Relaxed crystal structures

Li5BiO5 (C2/m), relaxed in r2SCANh:
{"group": "C2/m", "cell": {"a": 9.801, "b": 4.176, "c": 5.92, "beta": 109.43}, "sites": [["Li", "2a", 0, 0, 0], ["Li", "4i", 0.2874, 0, 0.1563], ["Li", "4i", 0.3111, 0, 0.6399], ["Bi", "2c", 0, 0, 0.5], ["O", "2d", 0, 0.5, 0.5], ["O", "4i", 0.1488, 0, 0.3216], ["O", "4i", 0.1637, 0, 0.825]]}

Li2SiO3 (Cmc21), relaxed in r2SCANh:
{"group": "Cmc2_1", "cell": {"a": 9.334, "b": 5.351, "c": 4.651}, "sites": [["Li", "8b", 0.1742, 0.3439, 0], ["Si", "4a", 0, 0.1718, 0.4962], ["O", "8b", 0.1451, 0.3098, 0.4129], ["O", "4a", 0, 0.1155, 0.8505]]}

Li2PdO2 (Immm), relaxed in r2SCANh:
{"group": "Immm", "cell": {"a": 3.724, "b": 2.979, "c": 9.211}, "sites": [["Li", "4j", 0.5, 0, 0.2974], ["Pd", "2b", 0, 0.5, 0.5], ["O", "4i", 0, 0, 0.3498]]}

Li4GeO4 (P-43m), relaxed in r2SCANh:
{"group": "P-43m", "cell": {"a": 4.32}, "sites": [["Ge", "1a", 0, 0, 0], ["Li", "1b", 0.5, 0.5, 0.5], ["Li", "3c", 0, 0.5, 0.5], ["O", "4e", 0.2385, 0.2385, 0.2385]]}

Li5GaO4 (P-42m), relaxed in r2SCANh:
{"group": "P-42m", "cell": {"a": 4.403, "c": 4.626}, "sites": [["Ga", "1a", 0, 0, 0], ["Li", "1b", 0.5, 0.5, 0.5], ["Li", "1c", 0, 0, 0.5], ["Li", "1d", 0.5, 0.5, 0], ["Li", "2f", 0.5, 0, 0.5], ["O", "4n", 0.2366, 0.2366, 0.2581]]}

Li5InO4 (C2/m), relaxed in r2SCAN:
{"group": "I2/m", "cell": {"a": 5.444, "b": 3.214, "c": 10.394, "beta": 90.78}, "sites": [["In", "2a", 0, 0, 0], ["Li", "2c", 0.5, 0.5, 0], ["Li", "4i", 0.6475, 0, 0.1805], ["Li", "4i", 0.3121, 0, 0.3144], ["O", "4i", 0.3205, 0, 0.1229], ["O", "4i", 0.6603, 0, 0.3757]]}

Li5YO4 (C2/m), relaxed in r2SCANh:
{"group": "I2/m", "cell": {"a": 5.524, "b": 3.29, "c": 10.594, "beta": 90.03}, "sites": [["Y", "2a", 0, 0, 0], ["Li", "2c", 0.5, 0.5, 0], ["Li", "4i", 0.6436, 0, 0.1871], ["Li", "4i", 0.3013, 0, 0.3117], ["O", "4i", 0.3245, 0, 0.127], ["O", "4i", 0.6593, 0, 0.3755]]}

Li5AuO4 (I-4), relaxed in r2SCANh:
{"group": "I-4", "cell": {"a": 7.277, "c": 3.606}, "sites": [["Au", "2a", 0, 0, 0], ["Li", "2c", 0, 0.5, 0.25], ["Li", "8g", 0.1913, 0.3273, 0.9492], ["O", "8g", 0.2674, 0.0726, -0.029]]}

Li5TaO5 (I-4), relaxed in r2SCAN:
{"group": "I-4", "cell": {"a": 6.965, "c": 4.056}, "sites": [["Ta", "2a", 0, 0, 0], ["Li", "2c", 0, 0.5, 0.25], ["Li", "8g", 0.222, 0.3531, 0.9542], ["O", "8g", 0.2733, 0.0754, 0.9792], ["O", "2b", 0, 0, 0.5]]}

Li5NbO5 (I-4), relaxed in r2SCANh:
{"group": "I-4", "cell": {"a": 6.918, "c": 4.074}, "sites": [["Li", "2a", 0, 0, 0], ["Li", "8g", 0.1454, 0.2244, 0.7041], ["Nb", "2c", 0, 0.5, 0.25], ["O", "2d", 0, 0.5, 0.75], ["O", "8g", 0.0756, 0.2264, 0.2293]]}

Li4CdO3 (Cm), relaxed in r2SCAN:
{"group": "Im", "cell": {"a": 10.011, "b": 3.271, "c": 4.904, "beta": 86.7}, "sites": [["Cd", "2a", 0.02, 0, 0], ["Li", "2a", 0.2894, 0, 1.0208], ["Li", "2a", -0.0388, 0, 0.5003], ["Li", "2a", 0.6431, 0, 0.0177], ["Li", "2a", 0.307, 0, 0.5211], ["O", "2a", 0.1485, 0, 0.3238], ["O", "2a", 0.4604, 0, 0.2226], ["O", "2a", 0.815, 0, 0.2531]]}

Li4HgO3 (P-1), relaxed in r2SCAN:
{"group": "P-1", "cell": {"a": 3.291, "b": 4.918, "c": 5.959, "alpha": 113.68, "beta": 108.49, "gamma": 88.74}, "sites": [["Hg", "1a", 0, 0, 0], ["Li", "2i", 0.9382, 0.2307, 0.4726], ["Li", "2i", 0.6339, 0.3864, 0.8066], ["O", "2i", 0.8648, 0.4112, 0.1954], ["O", "1f", 0.5, 0, 0.5]]}

Li5BiO4 (C2), relaxed in r2SCAN:
{"group": "I2", "cell": {"a": 7.688, "b": 3.476, "c": 7.603, "beta": 90.96}, "sites": [["Bi", "2a", 0, 0.22, 0], ["Li", "2b", 0.5, 0.2313, 0], ["Li", "4c", 0.3087, 0.9073, 0.1633], ["Li", "4c", 0.8276, 0.0376, 0.3141], ["O", "4c", 0.0753, 0.9445, 0.2553], ["O", "4c", 0.7291, 0.0312, 0.0779]]}

Li4ZnO3 (Cm), relaxed in r2SCANh:
{"group": "Im", "cell": {"a": 9.795, "b": 3.151, "c": 4.704, "beta": 89.74}, "sites": [["Zn", "2a", 0.025, 0, 0], ["Li", "2a", 0.3, 0, -0.0197], ["Li", "2a", 0.9855, 0, 0.4929], ["Li", "2a", 0.664, 0, 0.0048], ["Li", "2a", 0.3293, 0, 0.4834], ["O", "2a", 0.1619, 0, 0.2823], ["O", "2a", 0.4907, 0, 0.2385], ["O", "2a", 0.8427, 0, 0.2211]]}

NaLi3O2 (Ibam), relaxed in r2SCANh:
{"group": "Ibam", "cell": {"a": 4.86, "b": 9.635, "c": 4.832}, "sites": [["Na", "4a", 0, 0, 0.25], ["Li", "4b", 0.5, 0, 0.25], ["Li", "8g", 0, 0.2576, 0.25], ["O", "8j", 0.2811, 0.1337, 0]]}

Li5AgO4 (I-4), relaxed in r2SCANh:
{"group": "I-4", "cell": {"a": 7.299, "c": 3.571}, "sites": [["Ag", "2a", 0, 0, 0], ["Li", "2c", 0, 0.5, 0.25], ["Li", "8g", 0.1875, 0.3241, 0.9459], ["O", "8g", 0.2658, 0.0724, 0.9666]]}

Li5TaO5 (I-4), relaxed in r2SCANh:
{"group": "I-4", "cell": {"a": 6.951, "c": 4.046}, "sites": [["Ta", "2a", 0, 0, 0], ["Li", "2c", 0, 0.5, 0.25], ["Li", "8g", 0.222, 0.353, 0.9544], ["O", "8g", 0.273, 0.0753, 0.9793], ["O", "2b", 0, 0, 0.5]]}
